Relaxed structures: CuAl2PTe2

In CuAl2PTe2, every Te atom was replaced by S or Se. Each began in the structure of CuAl2PTe2, and the atoms and the lattice relaxed within its symmetry.

CuAl2PTe2 (I-4m2), relaxed in HSE06 (VASP):
{"group": "I-4m2", "cell": {"a": 4.097, "c": 17.843}, "sites": [["Al", "4e", 0, 0, 0.3223], ["Cu", "2a", 0, 0, 0], ["P", "2c", 0, 0.5, 0.25], ["Te", "4f", 0, 0.5, 0.5867]]}

CuAl2PTe2 (I-4m2), relaxed in PBEsol (Quantum ESPRESSO):
{"group": "I-4m2", "cell": {"a": 4.095, "c": 17.59}, "sites": [["Al", "4e", 0, 0, 0.3227], ["Cu", "2a", 0, 0, 0], ["P", "2c", 0, 0.5, 0.25], ["Te", "4f", 0, 0.5, 0.5843]]}

CuAl2PTe2 (I-4m2), relaxed in r2SCAN (VASP):
{"group": "I-4m2", "cell": {"a": 4.101, "c": 17.725}, "sites": [["Al", "4e", 0, 0, 0.3227], ["Cu", "2a", 0, 0, 0], ["P", "2c", 0, 0.5, 0.25], ["Te", "4f", 0, 0.5, 0.5852]]}

CuAl2PTe2 (I-4m2), relaxed in LDA (VASP):
{"group": "I-4m2", "cell": {"a": 4.071, "c": 17.428}, "sites": [["Al", "4e", 0, 0, 0.3232], ["Cu", "2a", 0, 0, 0], ["P", "2c", 0, 0.5, 0.25], ["Te", "4f", 0, 0.5, 0.5832]]}

CuAl2PS2 (I-4m2), relaxed in PBEsol (Quantum ESPRESSO):
{"group": "I-4m2", "cell": {"a": 3.766, "c": 15.916}, "sites": [["Al", "4e", 0, 0, 0.3371], ["Cu", "2a", 0, 0, 0], ["P", "2c", 0, 0.5, 0.25], ["S", "4f", 0, 0.5, 0.5804]]}

CuAl2PSe2 (I-4m2), relaxed in HSE06 (VASP):
{"group": "I-4m2", "cell": {"a": 3.895, "c": 16.91}, "sites": [["Al", "4e", 0, 0, 0.3299], ["Cu", "2a", 0, 0, 0], ["P", "2c", 0, 0.5, 0.25], ["Se", "4f", 0, 0.5, 0.5859]]}

CuAl2PSe2 (I-4m2), relaxed in LDA (VASP):
{"group": "I-4m2", "cell": {"a": 3.868, "c": 16.501}, "sites": [["Al", "4e", 0, 0, 0.3314], ["Cu", "2a", 0, 0, 0], ["P", "2c", 0, 0.5, 0.25], ["Se", "4f", 0, 0.5, 0.5817]]}

CuAl2PSe2 (I-4m2), held on the lattice of CuAl2PTe2, relaxed in HSE06 (VASP):
{"group": "I-4m2", "cell": {"a": 4.096, "c": 17.84}, "sites": [["Al", "4e", 0, 0, 0.3278], ["Cu", "2a", 0, 0, 0], ["P", "2c", 0, 0.5, 0.25], ["Se", "4f", 0, 0.5, 0.5904]]}

CuAl2PSe2 (I-4m2), held on the lattice of CuAl2PTe2, relaxed in PBEsol (Quantum ESPRESSO):
{"group": "I-4m2", "cell": {"a": 4.095, "c": 17.591}, "sites": [["Al", "4e", 0, 0, 0.3299], ["Cu", "2a", 0, 0, 0], ["P", "2c", 0, 0.5, 0.25], ["Se", "4f", 0, 0.5, 0.5846]]}

CuAl2PSe2 (I-4m2), held on the lattice of CuAl2PTe2, relaxed in r2SCAN (VASP):
{"group": "I-4m2", "cell": {"a": 4.101, "c": 17.723}, "sites": [["Al", "4e", 0, 0, 0.3288], ["Cu", "2a", 0, 0, 0], ["P", "2c", 0, 0.5, 0.25], ["Se", "4f", 0, 0.5, 0.5878]]}
